Crystal record: Ca2AgAl7 (P4mm)

The starting structure is a guess, made by putting other elements into another crystal's structure, and relaxing or resizing it with learned potentials.

The geometry is from r2SCAN (our DFT code, 500 eV cutoff) under symmetry constraints. Values from PBEsol (our DFT code) and the machine-learned potential PET-OMAD-S follow a separate relaxation.

Computing times, on virtual CPUs of a shared AMD EPYC server
Method | k-points | One run
r2SCAN (our DFT code) | 7×7×3 | 22 s on 1 CPU
PBEsol (our DFT code) | 7×7×3 | 20 s on 1 CPU
r2SCAN+SOC (our DFT code) | 7×7×3 | 60 s on 1 CPU
HSE06 (our DFT code) | 7×7×3 | 39 s on 4 CPUs
PET-OMAD-S | n/a | under 1 s on 1 CPU
One run is the wall time to compute the 10-atom cell from scratch, at fixed geometry with those k-points, plus any analysis of its bands, orbitals and charges, which differs between methods.

The resistivity is only the part that phonons cause in a perfect, ordered crystal, by the Boltzmann equation with harmonic phonons and no thermal expansion. In tests, half of 74 compounds measured 1.1 to 2 times r2SCAN's value, or 1.2 to 2.1 times PBEsol's, in part from their defects. A quarter measured more, carbides often several times as much, and a few about a third less than was computed. The mean over directions is the inverse of the mean conductivity, and is near a polycrystal's value.

Property | r2SCAN | PBEsol | PET-OMAD-S
Formation energy (eV/atom) | −0.283 | −0.254 | −0.236
Volume per atom (Å³) | 20.60 | 20.27 | 20.35
Resistivity from phonons at 300 K (mean over directions), in μΩ cm | 14.5 | 13.4 | n/a
Bulk modulus (GPa) | n/a | 66 | 60

It has no band gap in r2SCAN. It has none in HSE06 either. Local-orbital BLYP in the program SIESTA disagrees on the volume per atom, giving 22.08 Å³.

At 0 K, r2SCAN finds no imaginary vibration in a supercell of 180 atoms.

The crystal is tetragonal (P4mm). Its primitive cell in extended XYZ format, in Å:
10
Lattice="4.212 0 0 0 4.212 0 0 0 11.6136" pbc="T T T"
Al 0 0 7.033
Al 2.106 2.106 1.249
Al 2.106 2.106 10.299
Al 2.106 0 2.878
Al 0 2.106 2.878
Al 2.106 0 8.679
Al 0 2.106 8.679
Ca 0 0 11.59
Ca 2.106 2.106 5.779
Ag 0 0 4.479